Relaxed structures from a DFT study of the aqueous cleavage of the In-P bond of In(OH)2(H2O)-PH2 (a cluster model of InP) by water (helped by NH3); 3 further explicit waters

They can include metastable forms and fragments. Learned potentials proposed many of the starting structures.

The reactants' complex (17 H, 1 In, 1 N, 7 O and 1 P atoms, singlet), relaxed in B3LYP-D4 in a continuum of water:
27
pbc="F F F"
O -1.156 -0.846 0.421
In -0.849 0 -1.503
O 1.274 -0.01 -1.5
O -1.706 0.635 2.567
P -1.993 -1.09 -3.464
O 1.074 -1.659 1.731
N 1.907 1.019 0.956
O 2.461 -2.242 -0.654
O -0.334 2.713 1.313
O -1.117 2.061 -1.161
H -1.777 -1.588 0.347
H 1.622 0.355 -2.328
H -2.664 0.767 2.62
H -1.564 0.064 1.756
H -3.294 -0.899 -2.919
H -1.851 -2.398 -2.92
H 1.62 -1.998 0.987
H 0.223 -1.404 1.283
H 1.741 0.156 1.507
H 2.839 1.395 1.146
H 1.801 0.742 -0.057
H 2.092 -2.997 -1.135
H 2.019 -1.437 -1.051
H -0.855 2.082 1.86
H -0.655 2.528 0.384
H -2.027 2.323 -1.366
H 1.167 1.726 1.181

The products' complex (17 H, 1 In, 1 N, 7 O and 1 P atoms, singlet), relaxed in B3LYP-D4 in a continuum of water:
27
pbc="F F F"
O 1.463 3.195 -0.615
In 0.207 1.691 0.038
O -1.472 1.3 -1.125
O -0.723 1.994 1.882
P 0.688 0.3 -3.736
O 1.388 -0.035 0.191
N -1.525 -0.582 2.435
O -2.24 -1.153 -0.256
O 0.265 -2.19 -0.962
O 1.173 -1.556 2.393
H 0.941 3.996 -0.778
H -1.169 1.132 -2.034
H 1.725 -1.195 3.101
H -0.092 2.348 2.526
H 0.765 -1.002 -4.296
H 1.312 0.946 -4.836
H -1.908 -0.886 1.511
H -0.627 -1.08 2.601
H 2.288 0.132 -0.129
H -2.192 -0.768 3.188
H 1.876 0.178 -2.97
H -2.036 -0.236 -0.589
H -1.432 -1.656 -0.507
H 0.729 -1.405 -0.558
H 0.563 -2.951 -0.441
H 1.334 -0.964 1.607
H -1.3 0.448 2.361

An intermediate (17 H, 1 In, 1 N, 7 O and 1 P atoms, singlet), relaxed in B3LYP-D4 in a continuum of water:
27
pbc="F F F"
O 1.441 -0.706 -0.657
In 1.13 1.332 -0.192
O 1.42 -2.571 1.249
O -2.646 1.425 0.567
P 3.023 2.974 -0.33
O -0.734 -1.548 -1.967
N -0.565 1.674 -1.634
O -0.824 -1.267 2.275
O -2.569 -1.354 0.122
O -0.08 1.222 1.523
H 2.245 -0.793 -1.192
H 1.465 -1.895 0.513
H -1.767 1.45 1.018
H -0.477 2.545 -2.164
H 3.335 2.847 1.053
H 3.962 1.984 -0.734
H -2.755 0.469 0.36
H 1.216 -3.409 0.809
H -0.646 0.905 -2.307
H -1.444 1.711 -1.098
H 0.276 1.778 2.233
H -0.532 -0.341 2.06
H -1.957 -1.451 -0.645
H -1.977 -1.416 0.911
H 0.116 -1.284 -1.51
H -0.061 -1.822 1.994
H -0.595 -2.461 -2.257

An intermediate (17 H, 1 In, 1 N, 7 O and 1 P atoms, singlet), relaxed in B3LYP-D4 in a continuum of water:
27
pbc="F F F"
O -1.29 1.111 -1.129
In -0.238 0.007 0.365
O 0.358 -1.396 -1.418
O 1.086 -1.249 1.474
P 2.057 1.532 -0.359
O -0.747 1.353 1.95
N -2.016 -1.388 0.65
O 2.77 -2.109 -0.343
O 0.037 0.54 -3.313
O -3.147 0.566 2.77
H -1.295 2.047 -0.882
H 3.46 -1.446 -0.493
H -3.781 1.221 2.444
H 1.448 -0.747 2.219
H 2.817 1.11 -1.471
H 1.894 2.89 -0.71
H 1.29 -1.684 -1.253
H -1.745 -2.305 1.013
H 0.364 -0.838 -2.235
H -2.66 -0.959 1.328
H 3.104 1.672 0.578
H 2.237 -1.767 0.443
H -0.109 1.26 2.673
H -0.585 0.345 -4.03
H -0.529 0.864 -2.542
H -2.246 0.913 2.49
H -2.535 -1.544 -0.218

An intermediate (17 H, 1 In, 1 N, 7 O and 1 P atoms, singlet), relaxed in B3LYP-D4 in a continuum of water:
27
pbc="F F F"
O 1.385 3.157 -0.996
In 0.274 1.461 -0.516
O -1.619 1.051 -1.336
O -0.571 1.99 1.374
P 1.07 0.531 -3.133
O 1.416 -0.198 0.149
N -1.529 -0.419 2.185
O -2.18 -1.428 -0.418
O 0.381 -2.481 -0.797
O 1.165 -1.395 2.523
H 1.29 3.806 -0.282
H -2.273 1.609 -0.887
H 1.645 -0.896 3.2
H 0.122 2.292 1.98
H 0.537 -0.715 -3.529
H 0.753 1.273 -4.293
H -1.882 -0.869 1.311
H -0.676 -0.92 2.5
H 2.329 -0.116 -0.167
H -2.247 -0.434 2.913
H 2.429 0.271 -3.416
H -2.015 -0.524 -0.807
H -1.332 -1.904 -0.57
H 0.812 -1.647 -0.453
H 0.61 -3.165 -0.151
H 1.336 -0.908 1.667
H -1.23 0.578 1.95
